Relaxed surfaces of Lu2SeIn2Te3 (R3m)

Miller indices refer to the conventional cell with roughly a = 4.3 Å, c = 47.8 Å. A slab's termination, or an adsorbate's site, needn't be the most stable one. Unless it was free, the lattice is the bulk crystal's, which may come from another functional.

A (0001) slab (4 In, 4 Lu, 2 Se and 6 Te atoms), relaxed in r2SCAN with the first 6 atoms held:
16
Lattice="4.2674 0 0 0 7.3914 0 0 0 31.2685" pbc="T T F"
Te 0 0 13.417
Te 2.134 3.696 13.417
In 2.134 1.232 15.826
In 0 4.928 15.826
Te 0 2.464 18.11
Te 2.134 6.159 18.11
In 0 7.305 7.982
Te 2.134 1.249 9.897
Te 0 4.901 9.924
Lu 2.134 6.154 11.638
Lu 0 2.469 11.697
Lu 2.134 3.711 19.887
Lu 0 7.373 19.898
Se 0 4.886 21.328
Se 2.134 1.286 21.377
In 0 2.594 23.184

A (11-20) slab (10 In, 10 Lu, 5 Se and 15 Te atoms), relaxed in r2SCAN:
40
Lattice="7.3914 0 0 2.4638 16.0285 0 0 0 23.7748" pbc="T T F"
In 2.652 2.122 6.639
Te 4.743 15.039 7.041
Te 2.796 9.43 7.352
Te 7.417 6.162 7.454
In 6.192 12.358 7.604
Se 5.064 1.678 7.967
Lu 5.096 7.779 7.975
Lu 7.249 0.156 8.109
In 3.694 11.49 9.434
Lu 1.399 7.839 9.503
In 6.401 4.092 9.648
Te 8.487 14.053 9.613
Te 3.799 6.019 9.824
Te 6.381 9.624 9.782
Lu 6.102 16.025 9.798
Se 1.212 1.451 9.98
Se 4.903 1.289 11.887
In 2.448 3.793 11.887
Te 7.657 6.31 11.887
Lu 5.077 7.846 11.887
Te 2.664 9.722 11.887
In 7.344 11.97 11.887
Te 4.86 14.142 11.887
Lu 9.772 15.881 11.887
Se 1.212 1.451 13.795
Te 3.799 6.019 13.951
Te 6.381 9.624 13.993
Lu 6.102 16.025 13.977
In 6.401 4.092 14.126
Te 8.487 14.053 14.162
Lu 1.399 7.839 14.272
In 3.694 11.49 14.341
Lu 7.249 0.156 15.665
Se 5.064 1.678 15.808
Lu 5.096 7.779 15.8
In 6.192 12.358 16.171
Te 7.417 6.162 16.321
Te 2.796 9.43 16.423
Te 4.743 15.039 16.734
In 2.652 2.122 17.136

A (0001) slab (2 In, 2 Lu, 1 Se and 3 Te atoms), relaxed in r2SCAN with the first 3 atoms held:
8
Lattice="4.2674 0 0 -2.1337 3.6957 0 0 0 28.9599" pbc="T T F"
Lu 0 2.464 11.684
Te 0 0 13.417
In 2.134 1.232 15.826
In 0 0 7.72
Te 2.134 1.232 9.818
Te 0 2.464 17.753
Lu 0 0 19.746
Se 2.134 1.232 20.943

A (0 1 -1 11) slab (8 In, 8 Lu, 4 Se and 12 Te atoms), relaxed in r2SCAN with the first 12 atoms held:
32
Lattice="4.2674 0 0 2.1337 20.989 0 0 0 25.9954" pbc="T T F"
Te 2.134 6.502 10.978
Lu 4.267 8.654 11.184
Te 2.134 10.773 11.362
In 4.267 13.409 11.977
Te 2.134 15.948 12.511
Lu 4.267 18.116 12.731
Se 2.134 20.005 12.715
In 2.134 1.574 13.265
Te 4.267 4.116 13.8
Lu 2.134 6.268 14.007
Te 4.267 8.387 14.185
In 2.134 11.023 14.8
In 2.134 6.68 7.848
Te 4.267 8.996 8.075
Te 4.267 13.17 8.295
Lu 2.134 11.198 8.515
In 2.134 15.859 9.191
Te 4.267 18.466 9.577
Se 2.134 1.384 10.08
Lu 2.134 20.512 10.125
In 4.267 3.675 10.272
Te 4.267 13.618 15.118
Se 4.267 17.688 15.469
Lu 2.134 15.845 15.586
In 2.134 20.326 16.25
Lu 4.267 3.812 16.682
Te 2.134 1.747 16.929
Te 2.134 5.893 17.014
In 4.267 8.753 17.735
Lu 4.267 13.381 17.971
Te 2.134 11.19 18.112
Se 2.134 15.131 18.236

A (01-18) slab (8 In, 8 Lu, 4 Se and 12 Te atoms), relaxed in r2SCAN with the first 16 atoms held:
32
Lattice="4.2674 0 0 0 18.8158 0 0 0 25.0915" pbc="T T F"
Te 2.134 3.606 10.816
Se 2.134 12.936 10.768
In 0 15.548 10.928
Lu 0 1.484 10.958
In 0 6.304 11.028
Lu 0 11.071 11.067
Te 2.134 18.141 11.076
Te 2.134 8.894 11.175
Se 0 11.001 13.916
Te 0 1.67 13.964
In 2.134 13.612 14.076
Lu 2.134 18.364 14.106
In 2.134 4.368 14.177
Lu 2.134 9.135 14.216
Te 0 16.205 14.224
Te 0 6.958 14.323
Te 0 5.621 7.608
In 2.134 17.571 7.739
In 2.134 8.344 7.797
Te 0 1.425 7.874
Se 0 14.933 7.901
Lu 2.134 3.596 7.952
Te 0 10.979 7.957
Lu 2.134 13.148 8.131
Se 2.134 9.035 17.032
Lu 0 16.332 17.092
Lu 0 7.173 17.157
In 0 11.736 17.241
Te 2.134 18.446 17.178
In 0 2.508 17.35
Te 2.134 14.271 17.498
Te 2.134 5.098 17.619
